Relaxed structures from a DFT study of gaseous Ru(allyl)2; name: bis(allyl)ruthenium

They can include metastable forms and fragments. An ion may have rearranged or come apart. Learned potentials proposed many of the starting structures.

The cation of Ru(allyl)2 (6 C, 10 H and 1 Ru atoms, charge +1, doublet), relaxed in ωB97X-D3(BJ):
17
pbc="F F F"
Ru -0.42 -0.15 -0.448
C -0.462 1.238 1.081
C -0.038 1.979 -0.065
C -0.837 1.849 -1.202
H 0.209 1.138 1.941
H -1.535 1.243 1.337
H 0.988 2.355 -0.14
H -1.93 1.745 -1.09
H -0.488 2.195 -2.18
C 1.463 -0.881 -0.016
C 0.569 -1.79 0.63
C -0.452 -2.308 -0.17
H 2.163 -0.291 0.585
H 1.829 -1.138 -1.024
H 0.498 -1.825 1.722
H -1.304 -2.834 0.273
H -0.253 -2.525 -1.234

The anion of Ru(allyl)2 (6 C, 10 H and 1 Ru atoms, charge -1, doublet), relaxed in ωB97X-D3(BJ):
17
pbc="F F F"
Ru 0.02 0.019 0.23
C -1.953 -0.85 0.069
C -1.967 0.483 0.597
C -1.432 1.569 -0.172
H -2.282 -1.664 0.728
H -2.173 -1.024 -0.994
H -2.222 0.644 1.654
H -1.605 1.614 -1.257
H -1.373 2.555 0.308
C 1.403 -1.596 -0.164
C 2.047 -0.409 0.317
C 1.923 0.822 -0.408
H 1.442 -2.491 0.471
H 1.386 -1.817 -1.241
H 2.483 -0.401 1.326
H 2.35 1.727 0.045
H 1.953 0.82 -1.507
